Relaxed structures: P4/mmm MnPt(110) on P21/m Zn3Mo2O9(001)

4 cells of MnPt(110) on 1 of Zn3Mo2O9(001), with [001] along [010]; the film is strained by −2.8% and −3.4% in the plane and +3.4% along its normal. The learned potential PET-MAD placed the film on the substrate, for up to three pairs of terminations. DFT then relaxed up to 6 Å on each side of the interface, with the rest of the substrate held and the rest of the film rigid, and the same atoms of each slab alone.

The interface (24 Mn, 12 Mo, 54 O, 24 Pt and 18 Zn atoms), relaxed in r2SCAN+rVV10:
132
Lattice="7.0909 0 0 0 7.7214 0 0 0 46.08" pbc="T T F"
O 5.316 3.381 6.544
O 1.771 4.559 6.62
Zn 3.543 3.959 6.701
Zn 7.089 3.959 6.702
O 5.312 0.161 7.67
Zn 5.316 2.074 7.974
O 0.332 2.291 7.974
O 3.212 2.291 7.975
O 3.875 5.458 8.186
O 6.758 5.463 8.181
Zn 1.77 5.648 8.223
O 1.772 7.57 8.377
Mo 5.315 6.405 8.613
Mo 1.772 1.564 8.715
O 5.317 2.199 9.941
O 1.774 5.049 10.102
O 5.317 6.798 10.323
O 1.771 1.802 10.45
Mo 5.318 2.426 11.676
Mo 1.773 5.428 11.812
O 5.318 4.16 11.969
Zn 5.318 6.088 12.143
O 0.34 6.386 12.253
O 3.205 6.386 12.253
O 3.886 1.674 12.418
O 6.75 1.674 12.418
Zn 1.773 1.994 12.378
O 1.773 3.917 12.721
Zn 0 0.067 13.899
Zn 3.545 0.067 13.899
O 1.773 0.83 13.945
O 5.318 7.024 13.853
O 5.318 3.938 15.077
Zn 5.318 5.861 15.42
O 0.341 6.18 15.381
O 3.205 6.18 15.381
O 3.886 1.468 15.546
O 6.751 1.468 15.546
Zn 1.773 1.767 15.655
O 1.773 3.695 15.829
Mo 5.318 2.427 15.986
Mo 1.773 5.428 16.123
O 5.318 5.999 17.356
O 1.773 1.165 17.513
O 5.318 2.796 17.704
O 1.773 5.683 17.861
Mo 5.318 6.253 19.094
Mo 1.773 1.534 19.231
O 5.318 0.266 19.388
Zn 5.318 2.194 19.562
O 0.34 2.492 19.671
O 3.205 2.492 19.671
O 3.886 5.502 19.836
O 6.75 5.502 19.836
Zn 1.773 5.821 19.797
O 1.773 0.023 20.14
O 5.318 3.13 21.272
Zn 0 3.894 21.318
Zn 3.545 3.894 21.318
O 1.773 4.658 21.364
O 5.318 0.044 22.496
Zn 5.322 1.952 22.799
O 0.353 2.282 22.817
O 3.199 2.279 22.803
O 3.893 5.319 23.016
O 6.733 5.318 23.017
Zn 1.768 5.58 23.06
O 1.774 7.5 23.073
Mo 1.779 1.474 23.506
Mo 5.313 6.289 23.465
O 5.321 2.194 24.702
O 1.751 4.856 24.849
O 5.304 6.75 25.167
O 1.794 1.512 25.264
Mo 5.393 2.59 26.398
O 5.632 4.318 26.571
Mo 1.737 5.108 26.581
O 3.286 5.858 27.08
O 0.424 6.227 27.071
Zn 5.364 6.323 27.127
Zn 1.801 1.337 27.194
O 6.727 1.67 27.164
O 3.859 2.068 27.166
O 1.563 3.491 27.305
Mn 7.004 1.927 29.18
Mn 3.683 2.103 29.188
Mn 3.463 5.894 29.156
Mn 0.141 6.079 29.151
Pt 5.262 0.01 29.43
Pt 1.886 0.211 29.46
Pt 1.699 3.989 29.451
Pt 5.436 4.061 29.469
Mn 3.571 3.99 31.344
Mn 0.029 0.126 31.373
Mn 3.573 0.127 31.445
Pt 5.344 2.04 31.391
Pt 1.799 2.077 31.445
Mn 0.026 3.989 31.442
Pt 1.802 5.92 31.419
Pt 5.345 5.916 31.464
Pt 1.79 0.122 33.486
Pt 5.356 0.131 33.487
Mn 0.026 2.062 33.455
Mn 3.574 2.051 33.453
Pt 1.812 3.989 33.495
Pt 5.333 3.977 33.484
Mn 0.029 5.909 33.463
Mn 3.57 5.92 33.462
Mn 0.027 0.123 35.539
Mn 3.573 0.123 35.539
Pt 1.8 2.054 35.539
Pt 5.345 2.054 35.539
Mn 0.027 3.984 35.539
Mn 3.573 3.984 35.539
Pt 1.8 5.915 35.539
Pt 5.345 5.915 35.539
Pt 1.8 0.123 37.605
Pt 5.345 0.123 37.605
Mn 0.027 2.054 37.605
Mn 3.573 2.054 37.605
Pt 1.8 3.984 37.605
Pt 5.345 3.984 37.605
Mn 0.027 5.915 37.605
Mn 3.573 5.915 37.605
Mn 0.027 0.123 39.671
Mn 3.573 0.123 39.671
Pt 1.8 2.054 39.671
Pt 5.345 2.054 39.671
Mn 0.027 3.984 39.671
Mn 3.573 3.984 39.671
Pt 1.8 5.915 39.671
Pt 5.345 5.915 39.671

The strained slab of P4/mmm MnPt(110) alone (24 Mn and 24 Pt atoms), relaxed in r2SCAN+rVV10:
48
Lattice="7.0909 0 0 0 7.7214 0 0 0 24" pbc="T T F"
Mn 3.54 1.999 6.723
Mn 7.085 1.999 6.723
Mn 3.54 5.859 6.723
Mn 7.085 5.859 6.723
Pt 1.77 0.067 6.947
Pt 5.316 0.067 6.947
Pt 1.77 3.928 6.947
Pt 5.316 3.928 6.947
Mn 3.542 0.066 8.879
Mn 7.088 0.066 8.879
Pt 1.769 1.996 8.938
Pt 5.315 1.996 8.938
Mn 3.542 3.927 8.879
Mn 7.088 3.927 8.879
Pt 1.769 5.857 8.938
Pt 5.315 5.857 8.938
Pt 1.77 0.066 10.968
Pt 5.315 0.066 10.968
Mn 3.543 1.997 10.973
Mn 7.088 1.997 10.973
Pt 1.77 3.927 10.968
Pt 5.315 3.927 10.968
Mn 3.543 5.858 10.973
Mn 7.088 5.858 10.973
Mn 3.544 0.067 13.033
Mn 7.089 0.067 13.033
Pt 1.771 1.997 13.033
Pt 5.316 1.997 13.033
Mn 3.544 3.927 13.033
Mn 7.089 3.927 13.033
Pt 1.771 5.858 13.033
Pt 5.316 5.858 13.033
Pt 1.771 0.067 15.099
Pt 5.316 0.067 15.099
Mn 3.544 1.997 15.099
Mn 7.089 1.997 15.099
Pt 1.771 3.927 15.099
Pt 5.316 3.927 15.099
Mn 3.544 5.858 15.099
Mn 7.089 5.858 15.099
Mn 3.544 0.067 17.166
Mn 7.089 0.067 17.166
Pt 1.771 1.997 17.166
Pt 5.316 1.997 17.166
Mn 3.544 3.927 17.166
Mn 7.089 3.927 17.166
Pt 1.771 5.858 17.166
Pt 5.316 5.858 17.166

The interface (24 Mn, 12 Mo, 54 O, 24 Pt and 18 Zn atoms), relaxed in r2SCAN+rVV10:
132
Lattice="7.0909 0 0 0 7.7214 0 0 0 48" pbc="T T F"
O 5.31 1.805 7.322
O 1.774 5.267 7.26
O 5.32 4.227 8.764
Mo 5.317 2.444 8.879
Mo 1.773 5.644 8.898
O 0.24 6.542 9.304
O 3.308 6.542 9.305
Zn 5.317 5.953 9.474
O 3.802 1.856 9.701
O 6.835 1.854 9.695
O 1.773 4.128 9.835
Zn 1.772 2.271 9.94
Zn 3.556 0.105 11.006
Zn 7.076 0.112 11.004
O 5.318 7.033 11.07
O 1.774 0.823 11.198
O 5.316 3.938 12.267
Zn 5.317 5.869 12.634
O 0.345 6.164 12.574
O 3.201 6.163 12.573
O 3.889 1.473 12.759
O 6.748 1.477 12.755
Zn 1.773 1.754 12.899
O 1.773 3.695 13.032
Mo 5.318 2.427 13.189
Mo 1.773 5.428 13.326
O 5.318 5.999 14.56
O 1.773 1.165 14.716
O 5.318 2.796 14.907
O 1.773 5.683 15.064
Mo 5.318 6.253 16.297
Mo 1.773 1.534 16.434
O 5.318 0.266 16.591
Zn 5.318 2.194 16.765
O 0.34 2.492 16.874
O 3.205 2.492 16.874
O 3.886 5.502 17.039
O 6.75 5.502 17.039
Zn 1.773 5.821 17
O 1.773 0.023 17.343
O 5.318 3.13 18.475
Zn 0 3.894 18.521
Zn 3.545 3.894 18.521
O 1.773 4.658 18.567
O 5.318 0.044 19.699
Zn 5.318 1.967 20.042
O 0.341 2.286 20.002
O 3.205 2.286 20.002
O 3.886 5.296 20.167
O 6.751 5.296 20.167
Zn 1.773 5.594 20.277
O 1.773 7.522 20.451
Mo 5.318 6.254 20.608
Mo 1.773 1.534 20.744
O 5.318 2.105 21.978
O 1.773 4.992 22.134
O 5.318 6.623 22.326
O 1.773 1.789 22.482
Mo 5.318 2.359 23.716
O 5.318 4.116 23.822
Mo 1.773 5.361 23.852
Zn 5.319 6.017 24.135
O 0.34 6.325 24.273
O 3.206 6.326 24.268
O 3.877 1.573 24.42
O 6.759 1.572 24.419
Zn 1.772 1.923 24.427
O 1.774 3.852 24.761
O 5.318 6.886 25.895
Zn 3.557 7.708 25.878
Zn 7.081 7.707 25.883
O 1.775 0.742 25.998
O 5.325 3.288 26.316
Zn 5.317 5.259 27.001
O 0.293 5.604 27.133
O 3.24 5.603 27.116
O 3.856 1.316 27.661
O 6.783 1.315 27.655
Zn 1.774 1.552 27.834
Mo 5.321 2.33 27.819
Mo 1.773 5.458 28.084
O 1.76 3.566 28.392
O 5.295 4.054 28.61
O 1.761 7.292 28.629
Mn 1.723 3.431 30.334
Mn 5.266 3.88 30.475
Mn 5.265 7.286 30.484
Mn 1.722 7.678 30.46
Pt 3.741 1.711 30.696
Pt 6.789 1.712 30.686
Pt 0.191 5.578 30.768
Pt 3.25 5.576 30.761
Mn 1.724 1.737 32.551
Mn 5.269 5.581 32.618
Pt 3.493 3.644 32.693
Pt 7.046 3.641 32.691
Pt 3.483 7.523 32.705
Pt 7.056 7.526 32.702
Mn 5.269 1.722 32.767
Mn 1.723 5.579 32.823
Mn 5.269 3.639 34.737
Mn 1.723 3.67 34.742
Mn 5.269 7.537 34.737
Pt 3.463 1.728 34.759
Pt 7.076 1.727 34.757
Pt 3.534 5.587 34.768
Pt 7.004 5.588 34.768
Mn 1.723 7.505 34.751
Mn 1.724 1.728 36.817
Mn 5.269 1.728 36.817
Pt 3.496 3.658 36.817
Pt 7.042 3.658 36.817
Mn 1.724 5.588 36.817
Mn 5.269 5.588 36.817
Pt 3.496 7.519 36.817
Pt 7.042 7.519 36.817
Pt 3.496 1.728 38.883
Pt 7.042 1.728 38.883
Mn 1.724 3.658 38.883
Mn 5.269 3.658 38.883
Pt 3.496 5.588 38.883
Pt 7.042 5.588 38.883
Mn 1.724 7.519 38.883
Mn 5.269 7.519 38.883
Mn 1.724 1.728 40.95
Mn 5.269 1.728 40.95
Pt 3.496 3.658 40.95
Pt 7.042 3.658 40.95
Mn 1.724 5.588 40.95
Mn 5.269 5.588 40.95
Pt 3.496 7.519 40.95
Pt 7.042 7.519 40.95

The interface (24 Mn, 12 Mo, 54 O, 24 Pt and 18 Zn atoms), relaxed in r2SCAN+rVV10:
132
Lattice="7.0909 0 0 0 7.7214 0 0 0 46.08" pbc="T T F"
O 5.319 0.203 6.582
O 0.253 2.396 6.935
O 3.292 2.394 6.928
O 3.792 5.528 6.934
O 6.844 5.529 6.937
Zn 5.316 2.044 7.114
O 1.771 7.71 7.162
Zn 1.771 5.798 7.275
Mo 5.317 6.35 7.378
Mo 1.773 1.704 7.57
O 5.31 2.271 9.006
O 1.778 5.024 9.033
O 5.315 6.626 9.118
O 1.776 1.819 9.329
Mo 5.319 2.496 10.735
Mo 1.774 5.426 10.745
O 5.325 4.222 11.034
Zn 5.318 6.159 11.013
O 0.344 6.393 11.158
O 3.205 6.393 11.16
Zn 1.773 1.985 11.277
O 3.878 1.727 11.431
O 6.761 1.722 11.422
O 1.773 3.917 11.645
Zn 0 0.067 12.824
Zn 3.545 0.067 12.824
O 5.318 7.024 12.777
O 1.773 0.83 12.87
O 5.318 3.938 14.002
Zn 5.318 5.861 14.345
O 0.341 6.18 14.305
O 3.205 6.18 14.305
O 3.886 1.468 14.47
O 6.751 1.468 14.47
Zn 1.773 1.767 14.58
O 1.773 3.695 14.753
Mo 5.318 2.427 14.91
Mo 1.773 5.428 15.047
O 5.318 5.999 16.281
O 1.773 1.165 16.437
O 5.318 2.796 16.628
O 1.773 5.683 16.785
Mo 5.318 6.253 18.018
Mo 1.773 1.534 18.155
O 5.318 0.266 18.312
Zn 5.318 2.194 18.486
O 0.34 2.492 18.596
O 3.205 2.492 18.596
Zn 1.773 5.821 18.721
O 3.886 5.502 18.761
O 6.75 5.502 18.761
O 1.773 0.023 19.064
O 5.318 3.13 20.196
Zn 0 3.894 20.242
Zn 3.545 3.894 20.242
O 1.773 4.658 20.288
O 5.318 0.044 21.42
O 0.341 2.286 21.724
O 3.205 2.286 21.724
Zn 5.318 1.967 21.763
O 3.886 5.296 21.889
O 6.751 5.296 21.889
Zn 1.773 5.594 21.998
O 1.773 7.522 22.172
Mo 5.318 6.254 22.329
Mo 1.773 1.534 22.466
O 5.222 2.56 23.611
O 1.841 4.849 23.881
O 5.317 6.661 24.032
O 1.805 1.832 24.184
Mo 5.241 2.6 25.363
Mo 1.805 5.298 25.581
O 6.771 1.873 25.91
O 5.149 4.261 25.946
O 0.359 6.214 25.863
Zn 5.423 6.185 25.932
O 3.195 6.343 25.932
O 3.903 1.677 26.049
Zn 1.877 1.985 26.098
O 1.804 3.868 26.723
O 1.658 0.647 27.451
O 5.338 7.316 27.474
Zn 6.78 0.878 27.622
Zn 3.392 7.527 27.577
Mn 1.639 3.871 28.916
Mn 1.57 0.412 29.442
Mn 5.128 4.252 29.385
Mn 5.201 7.687 29.506
Pt 3.564 2.15 29.72
Pt 6.749 2.236 29.712
Pt 0.083 5.895 29.749
Pt 3.155 5.966 29.704
Mn 1.607 2.185 31.555
Mn 5.152 6.013 31.593
Pt 3.346 0.207 31.67
Pt 6.949 0.213 31.671
Mn 5.145 2.114 31.745
Pt 3.395 4.068 31.682
Pt 6.891 4.064 31.735
Mn 1.601 5.974 31.769
Mn 1.603 0.198 33.73
Mn 5.147 0.223 33.715
Pt 3.346 2.137 33.746
Pt 6.951 2.135 33.737
Mn 1.605 4.082 33.728
Mn 5.144 4.055 33.734
Pt 3.405 6.001 33.729
Pt 6.892 6.008 33.76
Pt 3.373 0.211 35.801
Pt 6.918 0.211 35.801
Mn 1.6 2.141 35.801
Mn 5.146 2.141 35.801
Pt 3.373 4.071 35.801
Pt 6.918 4.071 35.801
Mn 1.6 6.002 35.801
Mn 5.146 6.002 35.801
Mn 1.6 0.211 37.867
Mn 5.146 0.211 37.867
Pt 3.373 2.141 37.867
Pt 6.918 2.141 37.867
Mn 1.6 4.071 37.867
Mn 5.146 4.071 37.867
Pt 3.373 6.002 37.867
Pt 6.918 6.002 37.867
Pt 3.373 0.211 39.933
Pt 6.918 0.211 39.933
Mn 1.6 2.141 39.933
Mn 5.146 2.141 39.933
Pt 3.373 4.071 39.933
Pt 6.918 4.071 39.933
Mn 1.6 6.002 39.933
Mn 5.146 6.002 39.933
